Relaxed structures: P63mc CdSe(10-10) on P-3m1 CaZn2As2(0001)

1 cell of CdSe(10-10) on 2 of CaZn2As2(0001), with [1-210] along [11-20]; the film is strained by +1.6% and −4.5% in the plane and +1.8% along its normal. The learned potential PET-MAD placed the film on the substrate, for up to three pairs of terminations. DFT then relaxed up to 6 Å on each side of the interface, with the rest of the substrate held and the rest of the film rigid, and the same atoms of each slab alone.

The interface (16 As, 8 Ca, 12 Cd, 12 Se and 16 Zn atoms), relaxed in r2SCAN+rVV10:
64
Lattice="4.1336 0 0 0 7.1596 0 0 0 64" pbc="T T F"
Zn 2.067 1.195 7.707
Zn 0 4.774 7.707
As 4.131 2.387 8.081
As 2.064 5.967 8.081
Ca 0.002 0.005 10.021
Ca 2.069 3.585 10.021
As 2.067 1.193 11.822
As 0 4.773 11.822
Zn 0 2.386 12.589
Zn 2.067 5.966 12.589
Zn 2.067 1.193 14.403
Zn 0 4.773 14.403
As 0 2.386 15.175
As 2.067 5.966 15.175
Ca 0 0 16.977
Ca 2.067 3.58 16.977
As 2.067 1.193 18.779
As 0 4.773 18.779
Zn 0 2.386 19.552
Zn 2.067 5.966 19.552
Zn 2.067 1.193 21.366
Zn 0 4.773 21.366
As 0 2.386 22.138
As 2.067 5.966 22.138
Ca 0 0 23.94
Ca 2.067 3.58 23.94
As 2.067 1.193 25.742
As 0 4.773 25.742
Zn 0 2.386 26.515
Zn 2.067 5.966 26.515
Zn 2.067 1.193 28.329
Zn 0 4.773 28.329
As 4.133 2.396 29.091
As 2.066 5.95 29.1
Ca 4.131 0.038 30.857
Ca 2.065 3.542 30.92
As 2.063 1.194 32.647
As 4.13 4.756 32.893
Zn 2.063 6.032 33.137
Zn 4.13 2.208 33.48
Cd 4.126 4.989 35.623
Se 4.126 2.36 35.905
Se 2.059 5.906 36.975
Cd 2.059 1.364 37.091
Se 2.059 2.334 39.532
Cd 2.06 4.976 39.48
Cd 4.125 1.372 40.807
Se 4.127 5.882 40.853
Se 4.126 2.302 43.283
Cd 4.127 4.953 43.329
Cd 2.059 1.372 44.622
Se 2.06 5.882 44.668
Se 2.059 2.302 47.098
Cd 2.06 4.953 47.144
Cd 4.125 1.372 48.437
Se 4.127 5.882 48.482
Se 4.126 2.302 50.913
Cd 4.127 4.953 50.959
Cd 2.06 1.32 52.193
Se 2.06 5.835 52.333
Se 2.059 2.231 54.687
Cd 2.064 4.947 54.868
Cd 4.125 0.829 55.399
Se 4.13 5.644 56.303

The strained slab of P63mc CdSe(10-10) alone (12 Cd and 12 Se atoms), relaxed in r2SCAN+rVV10:
24
Lattice="4.1336 0 0 0 7.1596 0 0 0 34.56" pbc="T T F"
Se 4.124 2.074 6.861
Cd 4.131 4.422 7.763
Cd 2.058 1.377 8.294
Se 2.061 5.824 8.478
Se 2.058 2.265 10.83
Cd 2.061 4.908 10.968
Cd 4.125 1.38 12.203
Se 4.126 5.89 12.249
Se 4.126 2.311 14.679
Cd 4.126 4.962 14.725
Cd 2.058 1.38 16.018
Se 2.06 5.89 16.064
Se 2.059 2.311 18.494
Cd 2.059 4.962 18.54
Cd 4.125 1.38 19.833
Se 4.126 5.89 19.878
Se 4.126 2.311 22.309
Cd 4.126 4.962 22.355
Cd 2.06 1.329 23.589
Se 2.059 5.844 23.729
Se 2.058 2.24 26.083
Cd 2.063 4.956 26.264
Cd 4.125 0.838 26.795
Se 4.129 5.652 27.699
